Relaxed structures from a DFT study of an adatom of O on free-standing monolayer h-BN

They can include metastable forms and reference structures, such as a clean host or a free molecule. Learned potentials proposed many of the starting structures, and made any amorphous part.

A slab (B81N81O, charge -2), relaxed in HSE06:
163
Lattice="22.4557 0 0 -11.2278 19.4472 0 0 0 16" pbc="T T F"
B -2.491 8.641 6.741
B 0.002 8.64 6.732
B 2.495 8.64 6.732
B 4.989 8.641 6.742
N -4.987 10.083 6.736
N -2.493 10.084 6.706
N 0.002 10.085 6.692
N 2.496 10.084 6.697
N 4.991 10.083 6.721
B -3.74 10.804 6.716
B -1.246 10.803 6.689
B 1.249 10.803 6.684
B 3.744 10.804 6.704
B 6.239 10.806 6.743
N -3.739 12.243 6.708
N -1.245 12.244 6.673
N 1.249 12.244 6.668
N 3.743 12.243 6.697
B -4.989 12.967 6.744
B -2.494 12.964 6.691
B 0.002 12.964 6.669
B 2.497 12.964 6.683
B 4.992 12.967 6.732
N -2.492 14.403 6.696
N 0.002 14.404 6.67
N 2.495 14.403 6.689
B -3.742 15.125 6.737
B -1.246 15.125 6.688
B 1.25 15.125 6.685
B 3.746 15.126 6.729
N -1.245 16.564 6.702
N 1.248 16.564 6.699
B -2.496 17.284 6.737
B 0.002 17.284 6.708
B 2.499 17.284 6.735
N 0.002 18.725 6.726
B -1.248 19.444 6.747
B 1.252 19.444 6.747
N 7.486 1.437 6.818
N 9.981 1.438 6.76
N 12.478 1.438 6.762
N 14.973 1.437 6.822
B 8.727 2.156 6.788
B 11.23 2.157 6.763
B 13.731 2.156 6.792
N 8.733 3.599 6.788
N 11.229 3.599 6.769
N 13.726 3.599 6.793
B 7.478 4.315 6.808
B 9.979 4.318 6.775
B 12.48 4.318 6.778
B 14.981 4.315 6.816
N 2.496 5.766 6.842
N 4.989 5.761 6.814
N 7.485 5.76 6.786
N 9.981 5.761 6.771
N 12.478 5.761 6.776
N 14.974 5.761 6.797
N 17.47 5.761 6.827
B -3.734 6.477 6.814
B -1.243 6.477 6.823
B 1.246 6.477 6.818
B 3.737 6.477 6.803
B 6.232 6.478 6.785
B 8.73 6.48 6.774
B 11.229 6.481 6.773
B 13.729 6.48 6.782
B 16.227 6.478 6.798
N -3.74 7.924 6.763
N -1.245 7.926 6.756
N 1.249 7.926 6.751
N 3.743 7.924 6.751
N 6.238 7.922 6.756
N 8.734 7.922 6.766
N 11.229 7.923 6.775
N 13.725 7.922 6.776
N 16.221 7.922 6.771
B -4.985 8.641 6.756
B 7.484 8.644 6.759
B 9.981 8.646 6.777
B 12.478 8.646 6.781
B 14.975 8.644 6.772
N 7.486 10.084 6.758
N 9.982 10.085 6.791
N 12.477 10.085 6.797
N 14.973 10.084 6.771
B -6.235 10.806 6.757
B 8.734 10.811 6.789
B 11.23 10.813 6.815
B 13.725 10.811 6.798
N -6.234 12.244 6.766
N 6.237 12.244 6.752
N 8.733 12.246 6.819
N 13.726 12.246 6.828
B -7.484 12.972 6.816
B 7.487 12.972 6.806
N -4.985 14.403 6.761
N 4.988 14.403 6.751
N 7.482 14.403 6.845
B -6.238 15.129 6.827
B 6.241 15.129 6.819
N -3.738 16.563 6.757
N 3.741 16.563 6.752
B -4.993 17.285 6.824
B 4.997 17.285 6.82
N -4.985 18.723 6.847
N -2.492 18.724 6.756
N 2.496 18.724 6.756
N 4.988 18.723 6.846
B -3.748 19.442 6.807
B 3.752 19.443 6.808
N 4.991 1.437 6.944
N 17.468 1.437 6.948
B 6.224 2.152 6.872
B 16.235 2.152 6.878
N 3.742 3.601 6.942
N 6.237 3.599 6.851
N 16.222 3.599 6.86
N 18.717 3.601 6.95
B -2.481 4.312 6.939
B 2.484 4.312 6.932
B 4.977 4.311 6.87
B 17.481 4.312 6.88
N -2.492 5.766 6.85
N 0.002 5.769 6.86
N 11.229 12.246 6.859
B 9.983 12.981 6.877
B 12.476 12.981 6.881
N -7.479 14.403 6.854
N 9.98 14.406 6.948
B -8.732 15.14 6.942
B 8.735 15.14 6.937
N -6.229 16.561 6.865
N 6.233 16.561 6.859
B -6.25 19.439 6.936
B 6.253 19.439 6.937
B 3.718 2.145 7.019
B 18.741 2.145 7.024
N -1.246 3.611 7.009
N 1.25 3.611 7.006
B 0.002 4.313 6.965
N 12.479 14.406 6.951
B 11.229 15.155 7.025
N -8.722 16.559 7.013
N 8.725 16.559 7.009
B -7.49 17.289 6.97
B 7.493 17.289 6.966
N -7.474 18.721 7.01
N 7.477 18.721 7.009
N 2.499 1.441 7.15
N 19.96 1.441 7.152
B -1.214 2.144 7.178
B 1.217 2.144 7.177
N 11.229 16.563 7.154
B -9.976 17.321 7.181
B 9.979 17.321 7.18
B -8.761 19.426 7.179
B 8.764 19.426 7.179
N 0.002 1.473 7.321
N -9.95 18.71 7.323
N 9.953 18.71 7.322
B 0.002 0 8.004
O 0.001 0.001 9.332

A slab (B81N81O, charge +1, net moment 1 μB), relaxed in r2SCAN+rVV10:
163
Lattice="22.4948 0 0 -11.2474 19.4811 0 0 0 16" pbc="T T F"
N 2.545 5.84 6.707
N 0.034 5.873 6.695
B 1.304 6.58 6.689
N 1.317 3.733 6.83
B 2.57 4.413 6.842
B 0.119 4.493 6.829
N 1.273 8 6.781
B 3.794 6.544 6.856
N 3.776 7.978 6.884
B 0.01 8.697 6.915
B 2.528 8.71 6.869
N 5.014 5.789 7.013
B -1.23 6.525 6.963
N -1.241 7.955 6.995
B 5.026 8.683 7.016
N -0.002 10.128 7.024
N 2.508 10.138 6.984
B 1.251 10.853 7.049
N 3.736 3.638 7.123
B 5.004 4.35 7.146
B 6.269 6.503 7.112
N 6.267 7.945 7.091
N 5.011 10.118 7.084
B 3.76 10.846 7.081
N -2.422 5.719 7.234
N 7.507 5.774 7.243
B -2.49 8.668 7.171
B 7.519 8.655 7.195
N -2.498 10.107 7.212
N 7.51 10.095 7.227
B -1.255 10.844 7.155
B 6.261 10.823 7.193
N -1.264 12.283 7.243
N 1.239 12.287 7.169
N 3.745 12.28 7.193
B 2.491 13.003 7.234
N 6.229 3.623 7.317
N -1.006 3.68 7.28
B 7.496 4.334 7.33
B 8.765 6.487 7.302
N -3.712 7.906 7.298
N 8.766 7.928 7.273
B 10.018 8.641 7.344
B -3.749 10.829 7.326
B 8.761 10.805 7.321
N 6.247 12.259 7.279
B -2.516 13.005 7.343
B -0.014 13.008 7.251
B 4.996 12.986 7.29
B 3.635 2.213 7.406
B 6.186 2.186 7.446
B 1.133 2.455 7.415
N 8.741 3.612 7.435
N 10.014 5.763 7.395
B -3.691 6.459 7.353
B 11.271 6.476 7.432
N 11.271 7.918 7.405
B -4.969 8.636 7.385
B 12.523 8.635 7.444
N -4.983 10.084 7.387
N 10.013 10.083 7.359
N 12.516 10.077 7.45
B -6.236 10.811 7.446
B 11.263 10.798 7.428
N 8.751 12.244 7.386
N -3.76 12.274 7.372
B 7.496 12.962 7.383
N -2.527 14.449 7.416
N -0.023 14.447 7.354
N 2.483 14.44 7.353
N 4.983 14.421 7.41
B 3.734 15.149 7.44
B -1.277 15.17 7.42
B 1.23 15.163 7.4
N 4.893 1.487 7.511
N 7.442 1.464 7.513
B 8.718 2.172 7.501
N 11.259 3.603 7.529
B -2.397 4.281 7.451
B 10.005 4.323 7.452
B 12.523 4.314 7.549
N 17.572 5.724 7.512
N 12.528 5.754 7.5
B 13.783 6.468 7.51
B 16.299 6.459 7.51
N 13.779 7.91 7.476
N 16.287 7.903 7.458
B 15.028 8.632 7.469
N 15.018 10.077 7.468
B 13.763 10.801 7.477
N 11.254 12.24 7.478
N 13.753 12.246 7.512
N -6.249 12.259 7.476
B -5.012 12.998 7.454
B 10 12.955 7.482
B 12.5 12.962 7.537
B 14.994 12.98 7.526
N -5.027 14.448 7.507
N 7.482 14.396 7.501
B 6.232 15.121 7.526
B -3.781 15.174 7.49
N -3.796 16.622 7.54
N -1.284 16.613 7.492
N 1.227 16.604 7.496
B -2.539 17.337 7.532
B -0.027 17.327 7.52
B 4.908 0.041 7.616
B 7.441 0.022 7.558
B 9.965 0.01 7.562
B 12.483 0 7.609
N 12.5 1.443 7.62
N 2.284 1.546 7.614
N 9.975 1.452 7.553
B 11.242 2.162 7.569
N 13.784 3.594 7.619
B 15.048 4.303 7.625
N 15.047 5.743 7.555
N -7.516 14.43 7.583
N 9.989 14.391 7.596
N 12.49 14.405 7.627
B 8.729 15.093 7.629
B -6.28 15.173 7.578
N -6.305 16.629 7.633
N 3.731 16.588 7.56
B -5.052 17.347 7.595
B 2.481 17.315 7.565
N -5.077 18.797 7.595
N -2.547 18.781 7.557
N -0.025 18.77 7.568
N 2.49 18.758 7.634
N 15.024 1.431 7.728
B 13.764 2.152 7.656
N -0.424 2.524 7.712
N 18.885 3.544 7.744
N 16.32 3.58 7.705
B 17.584 4.283 7.653
B 11.236 15.105 7.7
B 13.728 15.142 7.654
N 6.223 16.556 7.679
B 4.98 17.293 7.679
B -7.561 17.353 7.722
N -7.612 18.824 7.736
B 3.745 19.467 7.717
B 16.288 2.136 7.784
N 8.71 16.517 7.815
N -8.786 16.593 7.754
N 4.992 18.738 7.783
B 2.363 0.061 7.877
N 17.543 1.411 7.933
N 11.224 16.536 7.895
B 7.465 17.241 7.856
B 12.462 17.278 7.938
B 6.238 19.437 7.94
B 18.815 2.099 8.033
B 9.951 17.197 8.005
N 7.459 18.675 8.061
N -10.057 18.724 8.181
B 8.685 19.328 8.343
N 19.983 1.314 8.443
N 9.925 18.583 8.356
B 21.364 1.637 8.591
B 11.177 19.216 8.647
O -0.196 0.942 9.311

A slab (B81N81O, charge +1, net moment 1 μB), relaxed in rev-vdW-DF2:
163
Lattice="22.5838 0 0 -11.2919 19.5581 0 0 0 16" pbc="T T F"
N 0.032 5.901 6.684
N 2.552 5.865 6.699
B 1.304 6.607 6.679
N 1.317 3.752 6.828
B 2.573 4.43 6.832
B 0.108 4.508 6.818
B 3.805 6.57 6.842
N 1.277 8.034 6.776
B -1.236 6.551 6.948
N 3.79 8.011 6.875
B 0.009 8.732 6.911
B 2.536 8.745 6.866
N 5.033 5.813 6.99
N -1.247 7.99 6.986
B 5.045 8.718 7.006
N -0.002 10.17 7.025
N 2.517 10.18 6.988
N 3.748 3.653 7.105
B 5.02 4.366 7.12
B 6.292 6.529 7.084
N 6.291 7.977 7.071
N 5.03 10.159 7.085
B 1.256 10.897 7.055
B 3.774 10.889 7.089
N -2.432 5.743 7.215
N 7.537 5.796 7.204
N 8.801 7.959 7.242
B -2.5 8.703 7.162
B 7.548 8.689 7.175
N -2.508 10.15 7.207
N 7.54 10.135 7.222
B -1.261 10.888 7.155
B 6.284 10.866 7.2
N -1.269 12.333 7.245
N 1.244 12.337 7.179
N 3.759 12.329 7.21
B 2.501 13.054 7.249
N 6.253 3.637 7.282
N -1.014 3.698 7.254
B 7.525 4.35 7.288
N 10.054 5.785 7.349
B -3.702 6.482 7.335
B 8.8 6.512 7.262
N -3.726 7.938 7.285
B 10.058 8.675 7.317
N 10.053 10.122 7.347
B 8.795 10.848 7.322
B -3.763 10.872 7.319
N 6.271 12.307 7.301
B 5.015 13.037 7.315
B -2.527 13.058 7.34
B -0.014 13.06 7.256
B 3.643 2.221 7.387
B 6.207 2.194 7.412
B 1.12 2.463 7.407
N 8.776 3.625 7.388
B -2.393 4.291 7.428
B 10.045 4.339 7.405
B 11.317 6.501 7.39
N 11.316 7.948 7.37
N 13.835 7.941 7.446
N 16.352 7.934 7.437
B -4.987 8.67 7.37
B 12.573 8.669 7.415
B 15.089 8.665 7.446
N -5.003 10.125 7.376
N 12.566 10.117 7.432
N 15.077 10.117 7.45
B 11.307 10.841 7.421
B -6.261 10.854 7.434
N -3.776 12.324 7.367
N 8.785 12.291 7.406
B 7.525 13.012 7.413
B -5.032 13.051 7.447
N -2.538 14.508 7.408
N -0.023 14.505 7.356
N 2.492 14.497 7.37
N 5.002 14.477 7.443
B -1.283 15.231 7.414
B 1.235 15.224 7.407
B 7.469 0.022 7.526
B 10.004 0.01 7.533
N 4.911 1.493 7.484
N 7.471 1.47 7.475
N 10.014 1.458 7.514
B 8.751 2.18 7.459
B 11.287 2.17 7.53
N 11.305 3.616 7.484
B 12.574 4.33 7.508
N 17.642 5.746 7.492
N 12.578 5.776 7.458
N 15.108 5.765 7.526
B 13.84 6.492 7.476
B 16.367 6.483 7.487
B 13.818 10.843 7.465
N -6.274 12.308 7.469
N 11.298 12.288 7.488
N 13.808 12.295 7.51
B 10.038 13.005 7.504
B 12.55 13.013 7.545
B 15.053 13.032 7.522
N -5.048 14.506 7.497
N 7.51 14.451 7.542
B -3.796 15.235 7.478
B 3.748 15.208 7.465
N -3.812 16.688 7.522
N -1.289 16.68 7.479
N 1.232 16.67 7.498
B -2.55 17.407 7.512
B -0.027 17.396 7.51
N -2.557 18.856 7.529
B 4.925 0.043 7.593
B 12.533 0.001 7.594
N 12.55 1.448 7.593
N 2.294 1.552 7.599
B 13.82 2.161 7.632
N 13.84 3.607 7.586
B 15.111 4.318 7.599
B 17.66 4.298 7.636
N 10.027 14.446 7.629
N -7.546 14.488 7.58
N 12.539 14.461 7.641
B -6.306 15.235 7.57
B 6.255 15.18 7.566
N -6.331 16.696 7.62
N 3.746 16.654 7.583
B -5.074 17.417 7.575
B 2.49 17.384 7.575
N -0.025 18.845 7.55
N 2.499 18.833 7.635
N -5.097 18.872 7.569
N 15.084 1.437 7.719
N -0.417 2.517 7.689
N 16.386 3.594 7.688
N 18.961 3.559 7.731
B 8.762 15.152 7.669
B 11.28 15.165 7.724
B 13.781 15.203 7.658
N 6.246 16.62 7.719
B -7.592 17.424 7.712
B 5 17.362 7.709
N -7.643 18.9 7.721
B 3.761 19.545 7.722
B 16.356 2.145 7.777
N -8.821 16.659 7.755
N 5.011 18.812 7.804
B 2.37 0.068 7.865
N 17.614 1.418 7.938
N 8.743 16.581 7.854
N 11.268 16.601 7.916
B 7.494 17.31 7.893
B 12.511 17.35 7.945
B 18.895 2.11 8.033
B 9.991 17.267 8.031
B 6.264 19.517 7.959
N 7.488 18.75 8.089
N -10.095 18.8 8.179
N 20.065 1.323 8.445
N 9.966 18.66 8.368
B 8.722 19.412 8.359
B 21.46 1.652 8.579
B 11.224 19.299 8.654
O -0.19 0.95 9.321

A slab (B81N81O), relaxed in rev-vdW-DF2:
163
Lattice="22.5838 0 0 -11.2919 19.5581 0 0 0 16" pbc="T T F"
N -3.765 12.314 7.044
B -5.019 13.037 7.037
B -2.509 13.038 7.045
N -5.02 14.488 7.026
N -2.51 14.488 7.027
B -3.764 15.212 7.022
B -1.254 15.212 7.045
N -3.765 16.662 7.025
N -1.255 16.661 7.043
B -2.508 17.386 7.036
B 7.534 0.003 7.074
B 10.04 0.002 7.075
B 12.547 0.001 7.128
N 10.038 1.45 7.094
N 12.546 1.449 7.14
N 7.529 1.451 7.103
B 8.785 2.175 7.105
B 11.293 2.174 7.121
N 8.783 3.623 7.125
N 11.292 3.623 7.132
B 7.529 4.348 7.15
B 10.038 4.347 7.13
N 10.037 5.796 7.139
N 12.546 5.795 7.148
B 8.782 6.52 7.149
B 11.292 6.519 7.141
N 11.291 7.968 7.139
N 13.801 7.968 7.133
N 16.31 7.968 7.141
B -5.019 8.691 7.129
B 10.036 8.692 7.149
B 12.546 8.691 7.131
B 15.056 8.691 7.122
N -5.019 10.14 7.089
N -2.51 10.142 7.107
N -0.001 10.142 7.139
N 12.546 10.141 7.126
N 15.055 10.14 7.095
B -6.273 10.862 7.076
B -3.764 10.865 7.078
B -1.255 10.866 7.105
B 1.254 10.866 7.143
B 13.8 10.863 7.106
N -6.273 12.312 7.052
N -1.256 12.315 7.073
N 1.254 12.315 7.122
N 13.8 12.313 7.104
B 0 13.039 7.088
B 2.508 13.039 7.143
B 15.056 13.032 7.076
N -7.527 14.482 7.082
N -0.001 14.488 7.073
N 2.508 14.488 7.139
B -6.273 15.208 7.059
B 1.254 15.212 7.105
N -6.275 16.661 7.084
N 1.254 16.661 7.107
B -5.015 17.387 7.059
B 0.001 17.386 7.077
N -5.013 18.835 7.081
N -2.507 18.835 7.051
N 0.001 18.834 7.088
B 5.035 0.006 7.161
B 15.055 0 7.205
N 15.054 1.449 7.211
N 5.021 1.451 7.203
B 6.277 2.177 7.157
B 13.802 2.173 7.176
B 16.31 2.173 7.248
N 6.274 3.623 7.173
N 13.801 3.622 7.176
N 16.309 3.623 7.235
B 5.019 4.348 7.215
B 12.547 4.346 7.152
B 15.056 4.346 7.196
B 17.565 4.346 7.249
N -2.511 5.798 7.243
N 5.018 5.796 7.203
N 7.527 5.796 7.158
N 15.055 5.795 7.176
N 17.564 5.796 7.211
B -3.765 6.52 7.205
B -1.256 6.52 7.232
B 1.253 6.52 7.241
B 3.762 6.52 7.217
B 6.272 6.52 7.178
B 13.801 6.519 7.152
B 16.31 6.519 7.176
N -3.765 7.969 7.16
N -1.256 7.97 7.185
N 1.254 7.969 7.202
N 3.763 7.968 7.197
N 6.272 7.969 7.177
N 8.782 7.969 7.154
B -2.51 8.693 7.151
B -0.001 8.693 7.176
B 2.508 8.693 7.19
B 5.017 8.693 7.185
B 7.527 8.693 7.168
N 2.508 10.142 7.168
N 5.018 10.142 7.181
N 7.527 10.142 7.177
N 10.036 10.141 7.159
B 3.763 10.866 7.172
B 6.272 10.867 7.185
B 8.781 10.866 7.179
B 11.291 10.864 7.151
N 3.763 12.315 7.168
N 6.273 12.315 7.198
N 8.782 12.315 7.204
N 11.291 12.313 7.175
B 5.017 13.04 7.19
B 7.527 13.04 7.218
B 10.036 13.038 7.216
B 12.545 13.034 7.158
N 5.017 14.488 7.203
N 12.546 14.484 7.204
B 3.763 15.213 7.176
B 6.272 15.213 7.242
B 13.804 15.194 7.161
N -8.777 16.647 7.222
N 3.762 16.661 7.185
B -7.521 17.381 7.178
B 2.509 17.386 7.15
B 5.017 17.386 7.232
N -7.513 18.836 7.221
N 2.508 18.834 7.16
N 5.015 18.834 7.243
B 17.562 0.001 7.292
N 17.562 1.45 7.297
B 3.768 2.178 7.299
B 18.819 2.173 7.338
N -1.258 3.63 7.338
N 3.765 3.623 7.273
N 18.817 3.624 7.297
B -2.512 4.349 7.293
B -0.003 4.348 7.323
B 2.506 4.346 7.295
N -0.001 5.798 7.265
N 2.508 5.795 7.251
N 7.528 14.488 7.252
N 10.037 14.486 7.274
B 8.781 15.215 7.295
B 11.289 15.206 7.3
N 6.271 16.66 7.266
B 7.525 17.387 7.323
N 7.52 18.833 7.338
B 2.57 0.022 7.417
B 20.067 -0.001 7.43
N 2.517 1.449 7.421
N 20.068 1.453 7.418
B -1.257 2.18 7.43
N 1.254 3.623 7.354
N 8.781 16.66 7.354
N 11.295 16.654 7.422
B 12.558 17.321 7.417
N -0.01 1.474 7.541
B 1.238 2.175 7.456
B 10.027 17.399 7.457
N 10.01 18.83 7.541
N -9.969 18.794 7.607
B 22.539 0.026 7.849
O -10.525 19.115 8.978

A slab (B81N81O, charge -1, net moment 1 μB), relaxed in rev-vdW-DF2:
163
Lattice="22.5838 0 0 -11.2919 19.5581 0 0 0 16" pbc="T T F"
N -2.509 10.142 6.846
B -3.764 10.866 6.847
B -1.255 10.866 6.844
N -3.764 12.315 6.841
N -1.255 12.315 6.831
B -2.51 13.039 6.835
B 0 13.039 6.837
N -2.509 14.487 6.838
N -0.001 14.487 6.833
B -1.255 15.212 6.838
B 1.254 15.212 6.846
N -1.255 16.66 6.848
N 1.254 16.66 6.849
B 7.525 -0.001 6.938
B 10.036 -0.001 6.887
B 12.548 -0.001 6.874
B 15.06 -0.002 6.907
N 10.037 1.448 6.904
N 12.547 1.448 6.885
N 15.056 1.448 6.912
B 8.779 2.171 6.935
B 11.292 2.172 6.897
B 13.805 2.171 6.897
B 16.318 2.169 6.948
N 8.782 3.622 6.945
N 11.292 3.622 6.908
N 13.802 3.621 6.9
N 16.312 3.621 6.935
B 10.036 4.345 6.928
B 12.548 4.345 6.903
B 15.06 4.344 6.91
B 17.573 4.341 6.948
N -2.509 5.797 6.937
N 10.037 5.795 6.933
N 12.547 5.795 6.906
N 15.057 5.795 6.899
N 17.566 5.795 6.913
B -3.761 6.517 6.907
B -1.253 6.517 6.931
B 8.78 6.519 6.947
B 11.292 6.519 6.921
B 13.803 6.519 6.9
B 16.314 6.517 6.896
N -3.764 7.969 6.876
N -1.255 7.971 6.888
N 1.254 7.971 6.915
N 3.763 7.969 6.939
N 6.272 7.969 6.949
N 8.782 7.969 6.947
N 11.291 7.969 6.927
N 13.801 7.969 6.898
N 16.311 7.968 6.88
B -5.017 8.692 6.87
B -2.508 8.692 6.868
B 0 8.692 6.887
B 2.508 8.692 6.915
B 5.016 8.692 6.938
B 7.526 8.693 6.949
B 10.036 8.695 6.943
B 12.547 8.695 6.917
B 15.057 8.693 6.887
N -5.018 10.142 6.858
N 0 10.143 6.86
N 2.508 10.142 6.891
N 5.017 10.142 6.925
N 7.527 10.142 6.949
N 12.546 10.142 6.93
N 15.056 10.142 6.888
B -6.273 10.867 6.874
B 1.254 10.866 6.866
B 3.763 10.866 6.903
B 6.272 10.868 6.938
B 13.801 10.87 6.918
N -6.273 12.314 6.88
N 1.254 12.315 6.851
N 3.762 12.314 6.892
N 6.271 12.315 6.939
N 13.801 12.315 6.939
B -7.529 13.042 6.921
B -5.019 13.04 6.864
B 2.509 13.039 6.867
B 5.018 13.04 6.915
N -7.526 14.486 6.947
N -5.018 14.487 6.877
N 2.508 14.487 6.861
N 5.016 14.487 6.915
B -6.275 15.214 6.925
B -3.765 15.213 6.864
B 3.764 15.212 6.887
N -3.763 16.66 6.884
N 3.762 16.659 6.889
B -5.021 17.385 6.932
B -2.511 17.385 6.874
B 0 17.385 6.852
B 2.51 17.384 6.87
B 5.021 17.385 6.93
N -2.509 18.833 6.895
N 0 18.833 6.865
N 2.509 18.833 6.877
N 5.017 18.832 6.936
B 5.015 -0.002 7.025
N 5.018 1.448 7.05
N 7.527 1.448 6.958
N 17.565 1.448 7
B 6.266 2.17 7.003
N 6.272 3.622 7
N 18.821 3.622 7.001
B -2.503 4.342 6.997
B -0.001 4.343 7.039
B 2.501 4.341 7.044
B 5.011 4.342 7.015
B 7.523 4.344 6.969
N -0.001 5.8 6.969
N 2.508 5.797 6.987
N 5.017 5.795 6.982
N 7.527 5.795 6.962
B 1.252 6.518 6.957
B 3.76 6.517 6.97
B 6.269 6.518 6.964
N 10.036 10.142 6.955
B 8.782 10.87 6.962
B 11.291 10.871 6.958
N 8.781 12.316 6.98
N 11.291 12.316 6.988
B 7.527 13.043 6.969
B 10.037 13.047 7.009
B 12.545 13.047 6.988
N 7.525 14.487 6.984
N 12.547 14.488 7.036
B -8.783 15.216 7.014
B 6.274 15.215 6.956
B 8.783 15.221 7.04
N -6.271 16.659 6.955
N 6.269 16.659 6.967
B -7.531 17.387 7.027
B 7.53 17.388 7.036
N -5.016 18.833 6.96
B 6.281 19.555 6.996
B 3.75 2.166 7.108
B 18.833 2.165 7.058
N -1.256 3.628 7.056
N 1.253 3.627 7.083
N 3.762 3.623 7.061
N 10.035 14.488 7.055
B 11.29 15.227 7.1
N -8.778 16.655 7.058
N 8.777 16.659 7.078
N -7.521 18.832 7.064
N 7.522 18.831 7.054
N 2.51 1.451 7.201
N 20.071 1.451 7.168
B -1.238 2.165 7.184
B 1.232 2.165 7.211
N 11.291 16.659 7.195
B -10.035 17.391 7.188
B 10.032 17.409 7.207
B 8.797 19.547 7.182
B -8.787 19.553 7.192
N -0.006 1.472 7.312
N -10.01 18.818 7.256
N 10.014 18.827 7.31
B -11.277 19.549 7.762
O -11.003 19.389 9.169

A slab (B81N81O, charge -2), relaxed in rev-vdW-DF2:
163
Lattice="22.5838 0 0 -11.2919 19.5581 0 0 0 16" pbc="T T F"
N 20.038 1.47 6.966
B 18.851 2.155 7.224
N 17.556 1.449 7.443
N 18.814 3.63 7.443
B 16.329 2.165 7.503
N 16.303 3.626 7.458
B 15.065 4.341 7.546
B 17.581 4.334 7.502
N -8.765 16.65 7.536
B -10.031 17.386 7.513
N -10.01 18.818 7.452
N -7.51 18.824 7.537
B -11.286 19.555 7.502
B -8.781 19.553 7.513
N 0.007 1.428 7.562
N 2.513 1.438 7.589
N 15.053 1.452 7.633
B 13.81 2.172 7.643
N 13.796 3.624 7.599
N 15.051 5.798 7.598
N 17.561 5.796 7.631
B 13.803 6.518 7.649
B 16.316 6.512 7.641
N -7.517 14.481 7.641
N 12.553 14.488 7.648
B -8.776 15.213 7.604
N -6.259 16.652 7.609
N 11.303 16.663 7.588
B -7.52 17.381 7.552
N -5.008 18.827 7.643
N 10.059 18.838 7.562
B -6.271 19.552 7.606
B 10.042 -0.001 7.742
B 15.074 0.007 7.736
B 17.605 0.029 7.747
N 5.021 1.443 7.651
N 7.529 1.446 7.702
N 10.037 1.448 7.723
N 12.545 1.45 7.702
B 1.21 2.14 7.66
B 3.746 2.16 7.669
B 6.265 2.167 7.702
B 8.78 2.171 7.721
B 11.295 2.172 7.705
N 8.777 3.622 7.737
N 11.288 3.623 7.691
B 10.033 4.346 7.724
B 12.549 4.345 7.65
B 20.069 4.297 7.746
N 10.031 5.798 7.742
N 12.541 5.798 7.663
B 11.289 6.521 7.716
B 18.822 6.5 7.735
N 11.286 7.973 7.741
N 13.798 7.971 7.689
N 16.309 7.969 7.699
B 12.545 8.696 7.722
B 15.058 8.69 7.702
N 12.544 10.146 7.734
N 15.056 10.142 7.72
B -6.27 10.862 7.738
B 13.802 10.869 7.718
N -6.267 12.311 7.724
N 13.804 12.315 7.699
B -7.523 13.038 7.687
B -5.013 13.034 7.745
B 12.547 13.049 7.699
N -5.009 14.482 7.711
B -6.265 15.208 7.65
B -3.757 15.208 7.743
B 11.294 15.234 7.668
N -3.754 16.655 7.712
B -5.011 17.38 7.651
B -2.503 17.382 7.747
B 10.043 17.44 7.659
N -2.503 18.83 7.726
B -3.761 19.554 7.69
B 12.556 0.002 7.754
N 3.751 3.612 7.773
N 6.266 3.618 7.754
B 4.996 4.334 7.799
B 7.517 4.343 7.767
N -2.52 5.779 7.802
N 7.519 5.795 7.808
B 8.774 6.52 7.791
N -3.766 7.963 7.785
N 8.776 7.972 7.821
B -5.015 8.684 7.752
B 10.032 8.699 7.79
N -5.016 10.138 7.771
N 10.033 10.149 7.806
B -3.761 10.858 7.815
B 11.289 10.877 7.765
N -3.759 12.31 7.802
N 11.291 12.323 7.752
B -2.505 13.034 7.836
B 10.037 13.064 7.797
N -2.502 14.484 7.808
N 10.04 14.503 7.772
B -1.248 15.21 7.837
N -1.249 16.658 7.804
B 0.008 17.386 7.817
N 0.003 18.833 7.774
N 2.513 18.838 7.788
N 5.027 18.851 7.804
B 20.154 0.229 7.906
B 21.17 1.99 7.906
N 1.233 3.598 7.854
B -0.063 4.275 7.947
B 2.47 4.316 7.858
N 2.493 5.778 7.935
N 5.007 5.789 7.869
B -1.27 6.489 7.907
B 3.741 6.503 7.924
B 6.258 6.514 7.86
N -1.262 7.956 7.922
N 6.265 7.968 7.899
B -2.511 8.678 7.862
B 5.007 8.69 7.943
B 7.52 8.697 7.875
N -2.509 10.136 7.868
N 7.524 10.148 7.899
B -1.255 10.858 7.91
B 6.27 10.877 7.943
B 8.779 10.881 7.859
N -1.252 12.311 7.896
N 8.782 12.327 7.867
B 0.003 13.037 7.922
B 7.531 13.067 7.923
N 0.004 14.487 7.896
N 7.534 14.51 7.935
B 1.261 15.216 7.911
B 8.789 15.261 7.857
N 1.259 16.663 7.87
N 3.77 16.673 7.924
N 8.793 16.692 7.853
B 2.521 17.394 7.864
B 5.038 17.414 7.908
B 7.558 17.476 7.947
N -1.305 3.565 7.974
N -0.023 5.763 7.956
B 1.225 6.485 7.961
N 1.243 7.952 7.976
N 3.754 7.961 7.959
B -0.01 8.676 7.957
B 2.495 8.679 7.978
N -0.003 10.135 7.956
N 2.505 10.137 7.987
N 5.015 10.143 7.965
B 1.251 10.86 7.973
B 3.76 10.868 7.983
N 1.256 12.314 7.964
N 3.766 12.32 7.988
N 6.275 12.326 7.958
B 2.512 13.044 7.973
B 5.023 13.058 7.978
N 2.514 14.493 7.957
N 5.026 14.506 7.977
B 3.773 15.229 7.958
B 6.288 15.255 7.961
N 6.289 16.697 7.956
N 7.552 18.906 7.974
O 20.64 1.122 9.034
